Relaxed structures from a DFT study of these cases:
- tetrakis(dimethylamido)hafnium adsorbed on a full inhibitor layer of pivalic acid (bound by tBuCOOH + OH* → C5H9O2* + H2O; 3.3 per nm²) on amorphous HfO2 with 6.7 OH per nm²
- the reaction Hf(NMe2)4 → HfC8H24N4(H)* (in which the surface's O-H bond parts, with what it took from the surface in brackets; Hf(NMe2)4 = tetrakis(dimethylamido)hafnium) at a full inhibitor layer of pivalic acid (bound by tBuCOOH + OH* → C5H9O2* + H2O; 3.3 per nm²) on amorphous HfO2 with 6.7 OH per nm²
- the reaction [C5H9O2]* + Hf(NMe2)4 → NMe2* + [C5H9O2]Hf(NMe2)3* (Hf(NMe2)4 = tetrakis(dimethylamido)hafnium) at a full inhibitor layer of pivalic acid (bound by tBuCOOH + OH* → C5H9O2* + H2O; 3.3 per nm²) on amorphous HfO2 with 6.7 OH per nm²
- the reaction O-H* + Hf(NMe2)4 → O-Hf(NMe2)3* + HNMe2 (Hf(NMe2)4 = tetrakis(dimethylamido)hafnium) at a full inhibitor layer of pivalic acid (bound by tBuCOOH + OH* → C5H9O2* + H2O; 3.3 per nm²) on amorphous HfO2 with 6.7 OH per nm²
- tetrakis(dimethylamido)hafnium adsorbed on a full inhibitor layer of pivalic acid (bound by tBuCOOH + OH* → C5H9O2* + H2O; 3.3 per nm²), less one molecule per cell, on amorphous HfO2 with 6.7 OH per nm²
- the reaction Hf(NMe2)4 → HfC8H24N4(H)* (in which the surface's O-H bond parts, with what it took from the surface in brackets; Hf(NMe2)4 = tetrakis(dimethylamido)hafnium) at a full inhibitor layer of pivalic acid (bound by tBuCOOH + OH* → C5H9O2* + H2O; 3.3 per nm²), less one molecule per cell, on amorphous HfO2 with 6.7 OH per nm²
- the reaction [C5H9O2]* + Hf(NMe2)4 → NMe2* + [C5H9O2]Hf(NMe2)3* (Hf(NMe2)4 = tetrakis(dimethylamido)hafnium) at a full inhibitor layer of pivalic acid (bound by tBuCOOH + OH* → C5H9O2* + H2O; 3.3 per nm²), less one molecule per cell, on amorphous HfO2 with 6.7 OH per nm²
- the reaction O-H* + Hf(NMe2)4 → O-Hf(NMe2)3* + HNMe2 (Hf(NMe2)4 = tetrakis(dimethylamido)hafnium) at a full inhibitor layer of pivalic acid (bound by tBuCOOH + OH* → C5H9O2* + H2O; 3.3 per nm²), less one molecule per cell, on amorphous HfO2 with 6.7 OH per nm²

They can include metastable forms and reference structures, such as a clean host or a free molecule. Learned potentials proposed many of the starting structures, and made any amorphous part.

A slab (C23H62Hf29N4O66), relaxed in r2SCAN+rVV10 with the first 49 atoms held:
184
Lattice="11.0452 0 0 -0.3012 10.8186 0 0 0 32.5" pbc="T T F"
H 3.936 6.808 6
O 4.147 7.473 6.655
H 0.503 1.544 7.021
H 2.618 3.776 7.005
O 1.034 0.885 7.479
O 1.971 3.436 7.627
H 6.892 8.544 7.691
O 1.544 9.102 7.869
O 9.528 8.735 8.066
Hf 3.057 7.979 8.209
H 4.377 10.627 8.22
O 2.018 6.307 8.3
O 4.565 9.685 8.312
O 6.901 8.257 8.61
Hf -0.088 9.996 8.559
O 10.165 4.413 8.75
Hf 2.333 1.742 8.914
O 4.261 1.958 8.916
Hf 1.026 4.792 8.981
H 6.879 6.044 8.958
O 9.872 0.572 9.287
O 6.962 5.309 9.578
O 7.571 2.533 9.751
Hf 8.725 8.243 9.782
O 1.72 0.124 9.932
Hf 5.617 9.168 10.042
O 1.548 3.061 10.13
Hf 8.717 4.309 10.109
O 3.958 7.954 10.117
Hf 5.618 2.347 10.356
O 9.403 6.454 10.389
O 10.53 9.066 10.431
O 5.564 0.263 10.567
Hf 8.797 1.012 10.78
O 7.66 9.826 10.836
O 0.983 5.385 10.872
O 5.046 4.194 10.951
O 6.887 7.56 10.973
O 9.74 2.813 11.216
Hf 6.206 5.764 11.69
O 1.466 8.172 11.661
Hf 0.733 10.249 11.7
Hf -0.152 6.857 11.828
Hf 0.517 3.438 11.92
O 7.726 4.499 11.956
O 4.279 2.079 12.061
O 6.846 1.814 12.203
Hf 3.387 7.977 12.179
O 5.192 9.052 12.168
O 9.992 0.19 12.249
O 1.035 1.499 12.38
O 4.182 6.155 12.358
O 10.256 5.029 12.565
O 2.825 10.191 12.631
Hf 5.131 0.304 12.695
Hf 4.025 3.983 12.763
O 9.387 8.129 12.768
Hf 7.334 8.699 12.786
O 2.026 4.152 13.144
O 6.779 6.866 13.489
Hf 7.43 3.168 13.583
O 5.78 4.317 13.583
O 6.584 10.418 13.623
O 0.459 9.921 13.721
O 0.406 6.837 13.848
Hf 10.756 1.058 13.988
O -0.053 3.133 14.169
O 8.847 1.749 14.345
O 3.005 8.115 14.279
O 3.75 2.843 14.502
Hf 10.229 5.112 14.537
O 4.373 0.256 14.73
Hf 10.114 8.609 14.698
O 8.263 4.719 14.792
Hf 2.238 10.094 14.775
O 7.905 8.703 14.899
Hf 1.863 3.349 15.037
O 6.533 1.901 15.072
O 1.551 1.212 15.176
Hf 7.888 0.15 15.294
O 3.216 5.309 15.276
Hf 1.815 6.854 15.349
O 9.604 10.507 15.335
Hf 7.514 6.647 15.421
H 4.975 6.945 15.407
O 9.563 6.805 15.489
O 0.773 4.988 15.795
O 0.858 8.601 15.822
Hf 4.778 1.921 15.872
O 5.506 6.578 16.135
O 5.525 3.814 16.71
H 6.46 4.062 16.681
O 3.049 3.203 16.883
Hf 4.069 5.223 17.041
O 2.771 10.024 16.963
H 9.266 1.362 17.084
O 7.432 0.207 17.22
O 2.808 6.947 17.208
H 0.342 0.219 17.34
O 7.826 5.472 17.347
H 0.186 2.715 17.369
O 8.052 7.638 17.416
O 4.409 0.852 17.639
H 2.82 7.763 17.717
H 2.723 2.967 17.76
H 9.682 3.441 17.837
H 10.63 5.197 17.824
H 9.674 10.123 17.848
C 8.299 6.513 17.927
C 3.24 10.766 17.862
N 9.708 1.374 17.995
H -0.027 6.904 17.954
C 10.574 0.193 18.071
C 10.397 2.656 18.083
H 6.078 8.77 18.2
H 6.489 2.716 18.292
H 1.592 1.451 18.513
C 10.637 6.041 18.504
H 1.071 9.354 18.587
O 3.02 4.706 18.946
H 10.951 0.114 19.084
H 10.788 2.834 19.083
O 4.838 5.896 19.063
C 9.257 6.362 19.098
Hf 7.855 0.443 19.266
C 6.191 2.897 19.323
H 0.291 5.819 19.315
H 9.795 8.453 19.251
C 6.029 8.554 19.267
C 2.653 10.713 19.268
C 2.196 1.232 19.388
H 5.089 2.817 19.356
H 6.48 7.569 19.432
C 1.764 9.482 19.416
H 2.914 2.04 19.543
H 8.611 4.319 19.501
H 4.971 8.428 19.55
H 2.393 8.59 19.463
H 6.458 3.935 19.554
C 3.875 5.332 19.66
C 9.391 7.656 19.874
C 8.777 5.253 20.031
N 6.672 9.584 20.048
H 4.776 0.653 20.192
N 6.847 1.946 20.169
H 1.538 1.202 20.259
H 8.434 7.992 20.261
H 1.206 9.521 20.353
C 3.692 10.74 20.383
H 7.838 5.539 20.513
H 4.161 9.772 20.509
H 9.259 2.661 20.744
H 10.079 7.499 20.709
H 9.523 5.084 20.813
N 9.248 0.558 20.864
H 1.847 6.58 20.851
H 3.292 7.571 21.14
H 10.833 1.955 21.168
H 2.015 4.033 21.21
C 3.684 5.428 21.162
H 3.489 0.176 21.32
C 9.738 1.851 21.291
C 2.781 6.647 21.413
H 3.589 3.278 21.487
H 5.521 6.539 21.463
C 6.557 9.281 21.457
H 9.205 9.386 21.487
C 6.613 2.175 21.571
H 10.676 10.365 21.578
C 2.989 4.169 21.681
H 5.687 4.797 21.712
H 7.072 8.34 21.72
C 9.576 10.382 21.696
H 5.54 2.159 21.817
H 5.509 9.142 21.763
H 7.003 3.156 21.884
C 5.026 5.65 21.854
H 6.986 10.074 22.068
H 7.111 1.415 22.171
H 9.546 2.016 22.365
H 2.54 6.696 22.477
H 2.847 4.253 22.76
H 9.396 10.588 22.766
H 4.866 5.784 22.927

A slab (C21H55Hf29N3O66), relaxed in r2SCAN+rVV10 with the first 49 atoms held:
174
Lattice="11.0452 0 0 -0.3012 10.8186 0 0 0 32.5" pbc="T T F"
H 3.936 6.808 6
O 4.147 7.473 6.655
H 0.503 1.544 7.021
H 2.618 3.776 7.005
O 1.034 0.885 7.479
O 1.971 3.436 7.627
H 6.892 8.544 7.691
O 1.544 9.102 7.869
O 9.528 8.735 8.066
Hf 3.057 7.979 8.209
H 4.377 10.627 8.22
O 2.018 6.307 8.3
O 4.565 9.685 8.312
O 6.901 8.257 8.61
Hf -0.088 9.996 8.559
O 10.165 4.413 8.75
Hf 2.333 1.742 8.914
O 4.261 1.958 8.916
Hf 1.026 4.792 8.981
H 6.879 6.044 8.958
O 9.872 0.572 9.287
O 6.962 5.309 9.578
O 7.571 2.533 9.751
Hf 8.725 8.243 9.782
O 1.72 0.124 9.932
Hf 5.617 9.168 10.042
O 1.548 3.061 10.13
Hf 8.717 4.309 10.109
O 3.958 7.954 10.117
Hf 5.618 2.347 10.356
O 9.403 6.454 10.389
O 10.53 9.066 10.431
O 5.564 0.263 10.567
Hf 8.797 1.012 10.78
O 7.66 9.826 10.836
O 0.983 5.385 10.872
O 5.046 4.194 10.951
O 6.887 7.56 10.973
O 9.74 2.813 11.216
Hf 6.206 5.764 11.69
O 1.466 8.172 11.661
Hf 0.733 10.249 11.7
Hf -0.152 6.857 11.828
Hf 0.517 3.438 11.92
O 7.726 4.499 11.956
O 4.279 2.079 12.061
O 6.846 1.814 12.203
Hf 3.387 7.977 12.179
O 5.192 9.052 12.168
O 9.974 0.189 12.263
O 1.018 1.488 12.376
O 4.174 6.154 12.366
O 10.275 5.028 12.582
O 2.801 10.194 12.634
Hf 5.148 0.325 12.696
Hf 4.056 3.959 12.804
O 9.39 8.114 12.795
Hf 7.353 8.685 12.78
O 2.058 4.103 13.149
O 6.773 6.867 13.478
Hf 7.443 3.202 13.555
O 5.806 4.386 13.574
O 6.645 10.444 13.567
O 0.427 9.903 13.727
O 0.408 6.826 13.877
Hf 10.753 1.053 13.999
O -0.038 3.127 14.179
O 8.838 1.766 14.329
O 2.997 8.089 14.275
O 3.84 2.797 14.575
Hf 10.267 5.114 14.565
O 4.397 0.159 14.716
Hf 10.095 8.606 14.741
O 8.298 4.726 14.761
Hf 2.214 10.077 14.756
O 6.448 1.965 14.868
O 7.886 8.695 14.908
Hf 1.908 3.303 15.039
O 1.557 1.187 15.133
Hf 7.85 0.216 15.209
O 3.217 5.219 15.303
H 4.972 6.532 15.279
Hf 7.499 6.594 15.391
Hf 1.839 6.836 15.372
O 9.566 10.517 15.381
O 9.553 6.803 15.554
O 0.799 4.961 15.829
O 0.886 8.586 15.834
Hf 4.862 1.728 15.941
O 5.499 6.324 16.07
O 6.638 0.442 16.821
O 3.041 3.053 16.896
O 2.712 10.291 16.935
O 5.531 3.555 17.059
H 6.446 3.886 17.066
Hf 4.061 5.042 17.064
O 2.892 6.875 17.197
O 7.709 5.336 17.282
O 7.775 7.509 17.441
H 10.122 1.303 17.56
H 8.649 2.289 17.601
H 2.627 2.871 17.748
H 3.061 7.631 17.763
C 8.044 6.379 17.936
C 3.365 0.059 17.979
O 4.378 0.855 17.998
H 5.531 8.72 18.02
C 9.36 1.734 18.229
H 10.77 6.219 18.162
H 0.571 9.692 18.229
H 1.161 1.427 18.312
H 10.008 4.631 18.269
C 10.178 5.564 18.806
Hf 6.682 0.524 18.851
H 9.858 2.479 18.87
O 2.756 4.647 18.862
H 1.824 8.655 18.869
N 8.687 0.725 19.017
H 9.711 8.201 19.149
C 5.474 8.534 19.099
C 1.261 9.568 19.064
C 1.7 1.262 19.249
O 4.575 5.803 19.15
C 8.85 6.225 19.207
C 2.195 10.762 19.218
H 6.018 7.607 19.29
H 4.496 2.795 19.433
H 4.421 8.328 19.36
H 2.357 2.107 19.466
C 3.51 5.316 19.638
H 10.079 10.452 19.617
H 7.883 4.339 19.694
H 10.758 5.345 19.705
C 9.118 7.587 19.827
N 5.998 9.642 19.859
C 9.528 0.166 20.04
H 8.192 8.127 20.019
H 0.705 9.411 19.988
H 0.963 1.216 20.05
N 6.237 1.975 20.244
C 8.081 5.307 20.16
C 5.136 2.889 20.308
H 1.395 6.743 20.259
H 5.49 3.924 20.367
H 7.122 5.748 20.448
C 2.992 10.662 20.514
H 4.054 0.618 20.594
H 3.489 9.7 20.592
H 9.927 0.95 20.709
H 2.811 7.718 20.685
H 8.669 10.276 20.655
H 9.666 7.472 20.766
H 1.338 4.281 20.952
C 2.207 6.861 20.978
H 8.671 5.145 21.066
C 3.069 5.591 21.068
H 4.518 2.706 21.205
C 6.051 9.369 21.273
H 7.905 1.463 21.434
H 2.302 10.756 21.356
C 7.025 2.105 21.453
H 6.712 8.517 21.496
H 7.372 3.138 21.605
C 2.197 4.453 21.601
H 4.915 6.62 21.554
H 2.753 3.519 21.683
H 5.063 9.113 21.687
H 6.42 10.236 21.824
C 4.259 5.863 21.986
H 1.775 7.072 21.96
H 4.846 4.963 22.167
H 6.432 1.838 22.344
H 1.834 4.719 22.596
H 3.896 6.231 22.948

A slab (C15H38Hf28O66), relaxed in r2SCAN+rVV10 with the first 49 atoms held:
147
Lattice="11.0452 0 0 -0.3012 10.8186 0 0 0 30" pbc="T T F"
H 3.936 6.808 6
O 4.147 7.473 6.655
H 0.503 1.544 7.021
H 2.618 3.776 7.005
O 1.034 0.885 7.479
O 1.971 3.436 7.627
H 6.892 8.544 7.691
O 1.544 9.102 7.87
O 9.528 8.735 8.066
Hf 3.057 7.979 8.209
H 4.377 10.627 8.22
O 2.018 6.307 8.3
O 4.565 9.685 8.312
O 6.901 8.257 8.61
Hf -0.088 9.996 8.559
O 10.165 4.413 8.75
Hf 2.333 1.742 8.914
O 4.261 1.958 8.916
Hf 1.026 4.792 8.981
H 6.879 6.044 8.958
O 9.872 0.572 9.287
O 6.962 5.309 9.578
O 7.571 2.533 9.751
Hf 8.725 8.243 9.782
O 1.72 0.124 9.932
Hf 5.617 9.168 10.042
O 1.548 3.061 10.13
Hf 8.717 4.309 10.109
O 3.958 7.954 10.117
Hf 5.618 2.347 10.356
O 9.403 6.454 10.389
O 10.53 9.066 10.431
O 5.564 0.263 10.567
Hf 8.797 1.012 10.78
O 7.66 9.826 10.836
O 0.983 5.385 10.872
O 5.046 4.194 10.951
O 6.887 7.56 10.973
O 9.74 2.813 11.216
Hf 6.206 5.764 11.69
O 1.466 8.172 11.661
Hf 0.733 10.249 11.7
Hf -0.152 6.857 11.828
Hf 0.517 3.438 11.92
O 7.726 4.499 11.956
O 4.279 2.079 12.061
O 6.846 1.814 12.203
Hf 3.387 7.977 12.179
O 5.192 9.052 12.168
O 10.002 0.182 12.254
O 1.035 1.496 12.377
O 4.181 6.148 12.358
O 10.273 5.024 12.595
O 2.819 10.19 12.604
Hf 5.126 0.307 12.676
Hf 4.041 3.953 12.795
O 9.405 8.118 12.768
Hf 7.367 8.695 12.751
O 2.061 4.091 13.146
O 6.812 6.872 13.461
O 6.65 10.464 13.519
Hf 7.468 3.199 13.567
O 5.796 4.385 13.593
O 0.46 9.916 13.729
O 0.401 6.83 13.878
Hf 10.802 1.067 14.003
O 8.873 1.762 14.235
O -0.024 3.14 14.208
O 2.971 8.098 14.255
O 3.862 2.816 14.611
Hf 10.242 5.134 14.584
O 4.404 0.192 14.688
Hf 10.128 8.622 14.717
O 8.279 4.731 14.822
O 7.917 8.764 14.848
Hf 2.254 10.062 14.751
O 6.574 1.981 15.015
H 5.462 5.407 14.975
Hf 7.894 0.201 15.137
Hf 1.907 3.339 15.072
O 1.601 1.194 15.156
O 3.187 5.205 15.282
Hf 7.497 6.688 15.395
Hf 1.849 6.822 15.376
O 9.603 10.542 15.386
O 9.531 6.853 15.561
O 0.764 4.995 15.841
O 5.637 5.854 15.848
O 0.85 8.552 15.839
Hf 4.88 1.745 15.947
O 6.585 0.197 16.73
O 2.786 9.917 16.877
O 2.939 3.228 16.956
Hf 4.117 5.055 17.045
H 6.422 3.742 17.071
O 5.504 3.455 17.156
O 2.91 6.81 17.221
O 7.126 7.834 17.229
H 6.118 10.196 17.211
O 7.875 5.798 17.506
O 4.028 0.912 17.74
H 2.685 2.921 17.832
H 2.97 7.554 17.825
H 0.284 10.545 17.769
C 2.93 10.754 17.807
C 7.713 6.958 17.963
H 0.999 1.359 18.307
H 10.254 7.704 18.252
H 9.227 9.147 18.291
C 0.967 0.309 18.609
H 1.463 8.576 18.673
C 9.545 8.271 18.86
O 5.043 5.956 18.961
C 2.056 10.625 19.043
O 3.353 4.585 19.087
C 8.339 7.406 19.264
H 0.273 0.22 19.448
C 1.962 9.156 19.45
H 9.63 5.69 19.525
H 7.097 9.168 19.493
H 2.957 8.742 19.643
C 4.23 5.292 19.676
H 10.058 8.613 19.762
H 2.949 1.71 19.913
C 8.824 6.196 20.058
C 7.345 8.264 20.051
C 2.897 0.656 20.189
H 8.025 5.472 20.206
H 6.421 7.718 20.234
H 1.383 9.06 20.371
H 3.901 0.339 20.478
H 9.196 6.517 21.034
H 7.784 8.558 21.007
H 2.239 0.562 21.057
C 4.251 5.345 21.197
H 4.36 7.524 21.194
H 2.708 6.882 21.264
H 6.101 4.209 21.362
H 2.32 4.362 21.404
H 6.326 5.962 21.388
H 3.7 3.269 21.52
C 3.734 6.731 21.606
C 5.677 5.153 21.712
C 3.339 4.265 21.776
H 3.746 6.815 22.695
H 5.666 5.138 22.804
H 3.324 4.353 22.865

A slab (C23H62Hf29N4O66), relaxed in r2SCAN+rVV10 with the first 49 atoms held:
184
Lattice="11.0452 0 0 -0.3012 10.8186 0 0 0 32.5" pbc="T T F"
H 3.936 6.808 6
O 4.147 7.473 6.655
H 0.503 1.544 7.021
H 2.618 3.776 7.005
O 1.034 0.885 7.479
O 1.971 3.436 7.627
H 6.892 8.544 7.691
O 1.544 9.102 7.869
O 9.528 8.735 8.066
Hf 3.057 7.979 8.209
H 4.377 10.627 8.22
O 2.018 6.307 8.3
O 4.565 9.685 8.312
O 6.901 8.257 8.61
Hf -0.088 9.996 8.559
O 10.165 4.413 8.75
Hf 2.333 1.742 8.914
O 4.261 1.958 8.916
Hf 1.026 4.792 8.981
H 6.879 6.044 8.958
O 9.872 0.572 9.287
O 6.962 5.309 9.578
O 7.571 2.533 9.751
Hf 8.725 8.243 9.782
O 1.72 0.124 9.932
Hf 5.617 9.168 10.042
O 1.548 3.061 10.13
Hf 8.717 4.309 10.109
O 3.958 7.954 10.117
Hf 5.618 2.347 10.356
O 9.403 6.454 10.389
O 10.53 9.066 10.431
O 5.564 0.263 10.567
Hf 8.797 1.012 10.78
O 7.66 9.826 10.836
O 0.983 5.385 10.872
O 5.046 4.194 10.951
O 6.887 7.56 10.973
O 9.74 2.813 11.216
Hf 6.206 5.764 11.69
O 1.466 8.172 11.661
Hf 0.733 10.249 11.7
Hf -0.152 6.857 11.828
Hf 0.517 3.438 11.92
O 7.726 4.499 11.956
O 4.279 2.079 12.061
O 6.846 1.814 12.203
Hf 3.387 7.977 12.179
O 5.192 9.052 12.168
O 9.992 0.189 12.262
O 4.185 6.157 12.347
O 1.034 1.498 12.38
O 10.265 5.025 12.602
O 2.821 10.195 12.616
Hf 5.117 0.31 12.691
Hf 4.013 3.976 12.755
O 9.402 8.112 12.764
Hf 7.361 8.708 12.752
O 2.036 4.13 13.125
O 6.804 6.875 13.475
O 6.626 10.451 13.54
Hf 7.426 3.183 13.588
O 5.775 4.381 13.586
O 0.46 9.903 13.721
O 0.378 6.834 13.892
Hf 10.802 1.073 14.005
O -0.02 3.143 14.237
O 2.982 8.097 14.248
O 8.871 1.798 14.273
O 3.824 2.792 14.455
Hf 10.233 5.126 14.585
O 4.4 0.196 14.723
Hf 10.127 8.608 14.715
O 7.935 8.758 14.841
Hf 2.251 10.069 14.757
O 8.262 4.721 14.878
H 5.424 5.396 15.042
O 6.526 1.951 15.071
Hf 1.946 3.342 15.074
Hf 7.917 0.203 15.153
O 1.608 1.167 15.155
O 3.193 5.212 15.236
Hf 7.46 6.692 15.389
Hf 1.864 6.829 15.353
O 9.628 10.54 15.367
O 9.496 6.841 15.595
O 0.856 8.55 15.842
Hf 4.74 1.853 15.918
O 0.766 5.008 15.851
O 5.625 5.808 15.921
O 3.058 3.12 16.825
H 6.404 3.817 16.882
O 2.82 9.84 16.899
O 7.114 0.035 16.974
O 5.538 3.468 17.125
Hf 3.989 4.909 17.05
O 6.852 7.947 17.112
H 0.151 2.743 17.221
O 2.862 6.758 17.229
H 6.67 9.92 17.199
H 9.576 3.429 17.474
O 4.316 0.734 17.673
O 7.757 6.058 17.751
H 2.957 7.548 17.765
C 3.169 10.628 17.811
H 0.301 5.442 17.9
C 10.406 2.909 17.952
C 7.313 7.198 18.036
H 0.889 0.355 18.112
H 10.059 1.934 18.302
H 1.983 1.7 18.491
H 7.411 2.232 18.572
H 9.738 5.445 18.645
H 1.28 8.828 18.565
C 10.789 5.193 18.804
H 8.456 9.565 18.755
C 1.571 0.757 18.865
O 2.787 4.556 19.023
N 10.917 3.733 19.09
H 7.957 3.849 19.093
H 5.98 9.418 19.063
C 2.417 10.58 19.136
H 0.88 3.562 19.174
O 4.737 5.535 19.173
H 9.512 8.203 19.173
C 7.433 2.932 19.416
C 7.384 7.785 19.437
C 8.596 8.732 19.45
C 1.86 9.189 19.417
H 6.406 3.249 19.618
H 0.154 5.761 19.642
H 5.23 7.915 19.628
H 2.67 8.483 19.628
C 3.728 5.008 19.734
C 6.1 8.565 19.733
H 1.026 0.945 19.792
H 3.963 1.268 20.062
C 3.581 0.271 20.287
H 7.248 0.424 20.284
H 6.803 5.921 20.344
H 8.55 6.202 20.349
H 1.211 9.213 20.298
C 7.576 6.678 20.462
H 8.723 9.134 20.459
H 4.133 10.432 20.465
N 8.061 2.336 20.593
H 10.159 0.286 20.798
H 6.133 8.942 20.76
Hf 9.778 3.246 20.983
C 7.342 1.18 21.073
H 2.987 0.318 21.205
H 2.384 3.136 21.29
H 1.491 4.663 21.27
C 3.642 4.913 21.258
H 6.325 1.446 21.389
H 4.878 3.136 21.425
H 2.758 6.899 21.446
H 5.791 4.648 21.515
H 4.524 6.879 21.545
H 7.522 7.094 21.472
C 2.378 4.161 21.665
C 10.618 0.439 21.778
C 4.86 4.161 21.799
H -0.017 6.022 21.85
C 3.618 6.339 21.821
H 0.271 10.803 21.753
H 7.857 0.736 21.927
N 10.684 1.849 22.118
N 9.478 4.685 22.368
H 9.722 10.7 22.517
C 10.256 5.883 22.608
H 9.62 6.779 22.588
H 2.295 4.133 22.753
H 4.81 4.122 22.891
H 3.552 6.303 22.912
H 7.816 3.662 23.154
C 8.392 4.573 23.327
H 7.703 5.426 23.256
H 1.275 1.682 23.444
C 0.233 2.033 23.428
H 10.754 5.851 23.588
H 0.222 3.086 23.71
H 10.731 1.465 24.194
H 8.78 4.543 24.357

A slab (C23H62Hf29N4O66), relaxed in r2SCAN+rVV10 with the first 49 atoms held:
184
Lattice="11.0452 0 0 -0.3012 10.8186 0 0 0 32.5" pbc="T T F"
H 3.936 6.808 6
O 4.147 7.473 6.655
H 0.503 1.544 7.021
H 2.618 3.776 7.005
O 1.034 0.885 7.479
O 1.971 3.436 7.627
H 6.892 8.544 7.691
O 1.544 9.102 7.869
O 9.528 8.735 8.066
Hf 3.057 7.979 8.209
H 4.377 10.627 8.22
O 2.018 6.307 8.3
O 4.565 9.685 8.312
O 6.901 8.257 8.61
Hf -0.088 9.996 8.559
O 10.165 4.413 8.75
Hf 2.333 1.742 8.914
O 4.261 1.958 8.916
Hf 1.026 4.792 8.981
H 6.879 6.044 8.958
O 9.872 0.572 9.287
O 6.962 5.309 9.578
O 7.571 2.533 9.751
Hf 8.725 8.243 9.782
O 1.72 0.124 9.932
Hf 5.617 9.168 10.042
O 1.548 3.061 10.13
Hf 8.717 4.309 10.109
O 3.958 7.954 10.117
Hf 5.618 2.347 10.356
O 9.403 6.454 10.389
O 10.53 9.066 10.431
O 5.564 0.263 10.567
Hf 8.797 1.012 10.78
O 7.66 9.826 10.836
O 0.983 5.385 10.872
O 5.046 4.194 10.951
O 6.887 7.56 10.973
O 9.74 2.813 11.216
Hf 6.206 5.764 11.69
O 1.466 8.172 11.661
Hf 0.733 10.249 11.7
Hf -0.152 6.857 11.828
Hf 0.517 3.438 11.92
O 7.726 4.499 11.956
O 4.279 2.079 12.061
O 6.846 1.814 12.203
Hf 3.387 7.977 12.179
O 5.192 9.052 12.168
O 9.991 0.19 12.263
O 4.185 6.157 12.344
O 1.034 1.498 12.381
O 10.266 5.024 12.603
O 2.82 10.196 12.615
Hf 5.118 0.311 12.691
Hf 4.014 3.976 12.757
O 9.402 8.113 12.764
Hf 7.363 8.708 12.751
O 2.037 4.127 13.124
O 6.806 6.875 13.475
O 6.629 10.452 13.536
Hf 7.429 3.183 13.589
O 5.777 4.382 13.588
O 0.46 9.903 13.721
O 0.379 6.833 13.889
Hf 10.804 1.073 14.007
O -0.019 3.143 14.241
O 2.982 8.097 14.246
O 8.872 1.797 14.271
O 3.826 2.79 14.457
Hf 10.235 5.127 14.586
O 4.401 0.194 14.722
Hf 10.128 8.609 14.715
O 7.934 8.759 14.841
Hf 2.253 10.068 14.755
O 8.263 4.722 14.877
H 5.449 5.364 15.035
Hf 7.915 0.204 15.149
O 6.525 1.954 15.066
Hf 1.949 3.343 15.076
O 1.612 1.165 15.155
O 3.194 5.211 15.23
Hf 7.459 6.695 15.389
Hf 1.866 6.827 15.352
O 9.626 10.541 15.37
O 9.496 6.843 15.593
O 0.856 8.549 15.84
Hf 4.741 1.849 15.921
O 0.769 5.012 15.853
O 5.635 5.79 15.913
O 3.059 3.125 16.825
H 6.407 3.805 16.884
O 2.83 9.824 16.896
O 7.08 0.037 16.958
Hf 3.997 4.911 17.044
O 5.54 3.46 17.128
O 6.824 7.947 17.101
O 2.871 6.762 17.224
H 6.629 9.922 17.179
H 0.196 2.846 17.282
H 9.608 3.5 17.529
O 4.295 0.736 17.674
H 2.987 7.567 17.735
O 7.768 6.082 17.757
C 3.157 10.621 17.809
C 10.445 2.992 18.008
H 0.371 5.511 17.96
C 7.307 7.218 18.032
H 0.884 0.369 18.07
H 10.113 2.009 18.353
H 1.971 1.705 18.496
H 7.484 2.31 18.541
H 1.255 8.825 18.539
H 9.784 5.531 18.651
H 8.44 9.602 18.705
C 1.552 0.756 18.845
C 10.828 5.277 18.847
O 2.815 4.566 19.028
H 5.965 9.446 19.042
H 7.979 3.917 19.138
H 9.507 8.252 19.133
C 2.39 10.574 19.126
N 10.936 3.819 19.153
O 4.764 5.55 19.155
H 0.897 3.641 19.252
C 7.465 2.978 19.411
C 7.384 7.825 19.422
C 8.59 8.781 19.41
C 1.822 9.186 19.399
H 6.424 3.264 19.59
H 5.23 7.944 19.627
H 2.625 8.475 19.623
C 3.762 5.022 19.728
H 0.164 5.852 19.693
C 6.097 8.601 19.719
H 0.985 0.927 19.763
H 3.939 1.253 20.06
H 7.289 0.444 20.179
C 3.545 0.261 20.285
H 8.567 6.262 20.344
H 1.16 9.215 20.27
H 6.821 5.975 20.371
H 8.724 9.197 20.413
C 7.594 6.737 20.463
H 4.088 10.414 20.477
N 8.066 2.351 20.585
H 6.134 8.989 20.742
H 10.179 0.315 20.846
C 7.354 1.166 21.002
Hf 9.765 3.272 21.015
H 2.94 0.318 21.195
H 6.326 1.406 21.302
H 2.393 3.182 21.297
H 1.541 4.733 21.295
C 3.696 4.926 21.252
H 4.886 3.113 21.387
H 5.84 4.6 21.47
H 2.873 6.935 21.469
H 4.639 6.862 21.54
H 7.552 7.171 21.466
C 2.419 4.206 21.676
H 0.603 0.033 21.789
C 10.645 0.48 21.82
H 7.855 0.694 21.849
C 4.902 4.136 21.768
C 3.723 6.347 21.827
H -0.009 5.955 21.948
N 10.701 1.893 22.148
N 9.401 4.696 22.399
H 9.63 6.784 22.61
H 9.759 10.742 22.568
C 10.221 5.86 22.669
H 2.353 4.175 22.765
H 4.869 4.092 22.86
H 3.672 6.304 22.918
H 7.677 3.736 23.12
H 7.629 5.503 23.232
C 8.282 4.623 23.32
H 1.3 1.748 23.467
C 0.257 2.095 23.453
H 0.244 3.151 23.722
H 10.669 5.814 23.673
H 10.76 1.536 24.229
H 8.633 4.573 24.361
